Relaxed surfaces of MgZn2O3 (Imm2)

Miller indices refer to the conventional cell with roughly a = 3.3 Å, b = 9.8 Å, c = 4.6 Å. A slab's termination, or an adsorbate's site, needn't be the most stable one. Unless it was free, the lattice is the bulk crystal's, which may come from another functional.

A (010) slab (2 Mg, 6 O and 4 Zn atoms), relaxed in r2SCAN:
12
Lattice="3.2306 0 0 0 4.5357 0 0 0 22.3722" pbc="T T F"
O 1.615 1.042 7.203
Zn 0 0.162 7.384
Mg 1.615 2.252 8.734
O 0 3.334 8.779
O 1.615 1.104 10.359
Zn 0 4.494 10.402
Zn 1.615 2.226 11.971
O 0 3.371 12.013
O 1.615 1.066 13.593
Mg 0 4.52 13.638
Zn 1.615 2.429 14.988
O 0 3.31 15.169

A (010) slab with CO added as an adsorbate (1 C, 8 Mg, 25 O and 16 Zn atoms), relaxed in r2SCAN with the first 24 atoms held:
50
Lattice="6.4612 4.5357 0 -6.4612 4.5357 0 0 0 22.3722" pbc="T T F"
O -4.846 5.578 5.953
O -1.615 5.578 5.953
O 1.615 5.578 5.953
O 4.846 5.578 5.953
Zn 0 0.162 6.134
Zn -3.231 4.697 6.134
Zn 0 4.697 6.134
Zn 3.231 4.697 6.134
Mg -1.615 2.252 7.484
Mg 1.615 2.252 7.484
O -3.231 3.334 7.529
O 0 3.334 7.529
O 3.231 3.334 7.529
Mg -1.615 6.788 7.484
Mg 1.615 6.788 7.484
O 0 7.87 7.529
O -4.846 5.639 9.109
O -1.615 5.639 9.109
O 1.615 5.639 9.109
O 4.846 5.639 9.109
Zn -3.231 4.494 9.152
Zn 0 4.494 9.152
Zn 3.231 4.494 9.152
Zn 0 9.029 9.152
Zn -1.615 2.23 10.714
Zn 1.612 2.221 10.723
Zn -1.616 6.763 10.732
Zn 1.619 6.758 10.723
O -3.232 3.373 10.766
O 0.001 3.372 10.766
O 3.226 3.369 10.76
O 0.004 7.904 10.76
O -1.615 5.606 12.327
O 4.846 5.604 12.339
Mg -3.238 4.544 12.372
Mg 0.008 4.544 12.37
Mg 3.253 4.488 12.402
O -4.877 5.601 12.354
O 1.646 5.602 12.354
Mg -0.023 9.022 12.403
Zn -1.615 2.438 13.697
Zn 1.604 2.456 13.725
Zn 1.627 6.99 13.728
O 3.251 3.273 13.918
O -3.216 3.352 13.935
O -0.012 3.352 13.932
Zn -1.616 6.796 13.924
O -0.02 7.807 13.921
C -1.598 5.397 15.54
O -1.573 4.841 16.516

A (010) slab with CO added as an adsorbate (1 C, 8 Mg, 25 O and 16 Zn atoms), relaxed in r2SCAN with the first 24 atoms held:
50
Lattice="6.4612 4.5357 0 -6.4612 4.5357 0 0 0 22.3722" pbc="T T F"
O -4.846 5.578 5.953
O -1.615 5.578 5.953
O 1.615 5.578 5.953
O 4.846 5.578 5.953
Zn 0 0.162 6.134
Zn -3.231 4.697 6.134
Zn 0 4.697 6.134
Zn 3.231 4.697 6.134
Mg -1.615 2.252 7.484
Mg 1.615 2.252 7.484
O -3.231 3.334 7.529
O 0 3.334 7.529
O 3.231 3.334 7.529
Mg -1.615 6.788 7.484
Mg 1.615 6.788 7.484
O 0 7.87 7.529
O -4.846 5.639 9.109
O -1.615 5.639 9.109
O 1.615 5.639 9.109
O 4.846 5.639 9.109
Zn -3.231 4.494 9.152
Zn 0 4.494 9.152
Zn 3.231 4.494 9.152
Zn 0 9.029 9.152
Zn -1.629 2.215 10.737
Zn 1.631 2.214 10.735
O -3.243 3.356 10.734
O 3.248 3.351 10.743
Zn -1.587 6.763 10.723
Zn 1.591 6.77 10.715
O 0.003 3.344 10.76
O 0 7.949 10.8
Mg -3.215 4.479 12.345
Mg 3.234 4.509 12.337
O -1.59 5.558 12.337
O 1.598 5.563 12.306
Mg 0.007 0.072 12.439
Mg 0.008 4.457 12.373
O -4.788 5.645 12.379
O 4.811 5.653 12.37
Zn -1.532 6.949 13.688
Zn 1.566 6.928 13.684
O -3.307 3.316 13.874
O 3.389 3.412 13.916
O 0.025 7.882 13.912
Zn 2.031 2.184 13.981
O 0.25 3.403 14.016
Zn -1.935 2.125 14.076
C -0.183 2.413 14.787
O 0.681 1.717 15.36
